Relaxed point defects in GeO2 (P42/mnm)

Each is one defect in a periodic cell, named by the atoms that it adds and removes. Nearby atoms may have rearranged, and its site needn't be the most stable one. Unless it was free, the lattice is the bulk crystal's, which may come from another functional.

Sb in place of one Ge atom (Ge77O156Sb, charge +1), relaxed in r2SCAN:
234
Lattice="0 13.2321 2.87 -13.2321 0 2.87 8.8214 4.4107 11.4798" pbc="T T T"
O -5.263 0.861 1.433
Ge -2.243 2.243 1.444
O -0.861 5.263 1.433
O -0.878 0.878 1.502
O -7.473 1.349 2.867
O 1.348 1.348 2.871
O -11.85 1.381 2.87
O -3.07 1.354 2.872
O -10.159 3.073 2.87
O -5.757 3.066 2.868
O -1.355 3.07 2.872
Ge -8.812 4.42 2.87
Ge -4.419 4.419 2.871
Ge 0 4.414 2.872
O -7.472 5.76 2.87
O -3.065 5.758 2.868
O 1.347 5.76 2.87
O -5.76 7.472 2.87
O -1.349 7.474 2.867
Ge -4.42 8.812 2.87
Ge -0.005 8.817 2.87
O -3.073 10.159 2.87
O -1.382 11.851 2.87
O -9.684 0.863 4.305
Ge -10.994 2.239 4.327
Ge -6.615 2.207 4.303
Ge -2.214 2.214 4.31
Ge 2.205 2.204 4.315
O -12.37 3.548 4.306
O -7.963 3.553 4.305
O -3.556 3.556 4.299
O 0.857 3.551 4.305
O -9.678 5.269 4.307
O -5.271 5.271 4.304
O -0.857 5.271 4.304
Ge -11.024 6.616 4.307
Ge -6.614 6.613 4.305
Ge -2.206 6.615 4.303
Ge 2.208 6.615 4.306
O -7.957 7.957 4.303
O -3.553 7.963 4.306
O 0.861 7.97 4.302
O -9.667 9.667 4.312
O -5.269 9.678 4.307
O -0.862 9.686 4.305
Ge -6.616 11.024 4.307
Ge -2.239 10.994 4.328
O -3.549 12.37 4.306
O 0.877 12.354 4.372
O -5.757 3.064 5.737
O -1.349 3.066 5.74
O 3.064 3.063 5.743
Ge -8.811 4.42 5.742
Ge -4.41 4.411 5.733
Ge 0.001 4.412 5.74
O -7.472 5.76 5.74
O -3.063 5.758 5.736
O 1.347 5.76 5.739
O -10.166 7.475 5.741
O -5.76 7.472 5.74
O -1.348 7.477 5.736
O 3.065 7.476 5.74
Ge -8.803 8.803 5.742
Ge -4.42 8.811 5.743
Ge -0.001 8.818 5.741
O -11.897 10.19 5.74
O -7.475 10.165 5.741
O 1.353 10.163 5.741
O -10.19 11.899 5.74
O -5.76 11.885 5.74
O -1.349 11.885 5.741
Ge -8.816 13.238 5.739
Ge -4.414 13.232 5.742
O -10.16 3.072 5.756
O -3.072 10.16 5.757
Ge -0.001 13.233 5.808
Ge -6.616 2.205 7.17
Ge -2.205 2.205 7.175
O -7.96 3.555 7.176
O -3.551 3.551 7.165
O 0.859 3.554 7.175
O 5.272 3.554 7.176
O -9.677 5.272 7.176
O -5.268 5.268 7.165
O -0.857 5.27 7.174
O 3.552 5.269 7.175
Ge -6.612 6.612 7.177
Ge -2.204 6.617 7.17
Ge 2.205 6.616 7.175
O -7.956 7.957 7.179
O -3.555 7.96 7.176
O 0.858 7.963 7.175
O -9.667 9.668 7.17
O -5.271 9.677 7.176
O -0.856 9.683 7.174
O 3.553 9.679 7.171
Ge -10.99 10.99 7.184
Ge -6.615 11.025 7.176
Ge -2.204 11.028 7.185
Ge 2.211 11.021 7.179
O -7.97 12.371 7.172
O -3.551 12.375 7.175
O 0.861 12.371 7.2
O -5.271 14.09 7.175
O -0.863 14.096 7.199
O -5.756 3.064 8.603
O -1.345 3.062 8.609
O 3.066 3.063 8.613
Ge -8.821 4.411 8.61
Ge -4.409 4.409 8.585
Ge 0.002 4.411 8.608
Ge 4.407 4.41 8.608
O -7.474 5.759 8.61
O -3.063 5.756 8.603
O 1.349 5.758 8.611
O 5.752 5.764 8.608
O -5.758 7.475 8.61
O -1.348 7.475 8.607
O 3.066 7.476 8.61
Ge -8.813 8.814 8.614
Ge -4.41 8.821 8.61
Ge 0 8.821 8.61
Ge 4.403 8.829 8.606
O -7.476 10.167 8.61
O -3.063 10.168 8.613
O 1.348 10.168 8.61
O -10.163 11.879 8.611
O -5.76 11.885 8.609
O -1.347 11.887 8.617
O 3.064 11.884 8.609
Ge -8.818 13.233 8.611
Ge -4.412 13.232 8.611
Ge -0.002 13.234 8.634
Ge 4.41 13.232 8.61
O -7.476 14.58 8.606
O -3.066 14.581 8.611
O 1.345 14.579 8.616
O -3.547 3.548 10.021
O 0.86 3.553 10.045
O -5.271 5.272 10.02
O -0.859 5.268 10.045
O 3.559 5.272 10.047
Ge -6.621 6.622 10.041
Ge -2.207 6.615 10.034
Ge 2.204 6.618 10.043
Ge 6.579 6.653 10.035
O -7.964 7.964 10.049
O -3.554 7.96 10.045
O 0.86 7.966 10.044
O 5.257 7.975 10.05
O -5.268 9.68 10.045
O -0.856 9.683 10.044
O 3.546 9.686 10.041
Ge -6.616 11.027 10.045
Ge 2.201 11.031 10.043
O -7.963 12.374 10.045
O -3.554 12.373 10.046
O 5.266 12.372 10.044
O -9.682 14.089 10.044
O -5.27 14.089 10.045
O 3.549 14.088 10.044
Ge 2.206 15.438 10.05
Ge -2.207 11.026 10.05
O 0.858 12.375 10.055
O -0.859 14.092 10.055
Ge -4.41 4.41 11.412
Ge 0.004 4.411 11.477
Ge 4.405 4.405 11.48
Sb 8.822 4.411 11.479
O 5.779 5.745 11.48
O -3.062 5.758 11.479
O 1.349 5.758 11.48
O -5.764 7.48 11.479
O -1.339 7.483 11.463
O 3.064 7.477 11.478
O 7.487 7.453 11.48
Ge -4.409 8.825 11.479
Ge 0.009 8.832 11.477
Ge 4.392 8.84 11.478
O -7.475 10.167 11.48
O -3.063 10.166 11.483
O 1.35 10.171 11.479
O 5.755 10.168 11.479
O -5.757 11.883 11.481
O -1.347 11.885 11.483
O 3.061 11.883 11.479
Ge -4.411 13.231 11.479
Ge -0.001 13.232 11.487
Ge 4.401 13.223 11.477
O -7.475 14.58 11.477
O -3.062 14.578 11.479
O 1.347 14.579 11.483
O 5.75 14.571 11.464
O -5.289 5.288 12.847
O -0.862 5.273 12.913
Ge -2.172 6.648 12.892
Ge 2.206 6.619 12.913
O -3.549 7.958 12.915
O 0.858 7.965 12.913
O 5.256 7.976 12.908
O -5.272 9.673 12.917
O -0.857 9.68 12.914
O 3.546 9.686 12.917
Ge -6.618 11.028 12.914
Ge -2.205 11.028 12.917
Ge 2.203 11.03 12.915
Ge 6.613 11.027 12.913
O -3.553 12.372 12.915
O 0.86 12.372 12.916
O 5.267 12.374 12.913
O -5.268 14.092 12.915
O -0.854 14.087 12.92
O 3.552 14.09 12.914
O 7.96 14.096 12.913
Ge -6.616 15.439 12.905
Ge -2.197 15.43 12.909
Ge 2.204 15.436 12.916
Ge 6.583 15.405 12.892
O 5.274 16.781 12.915
O -5.757 11.884 14.35
Ge -4.411 13.229 14.347
Ge 0.008 13.224 14.348
O -3.056 14.572 14.348
O -5.759 16.294 14.348
O -1.34 16.288 14.348
Ge -4.405 8.826 14.35
O -3.062 10.169 14.352
O -1.345 11.885 14.352
O 1.347 14.577 14.352
O 3.063 16.294 14.352
O -3.533 16.764 15.717
O -3.55 12.38 15.787
Ge -2.168 15.4 15.775
O 0.852 16.782 15.786
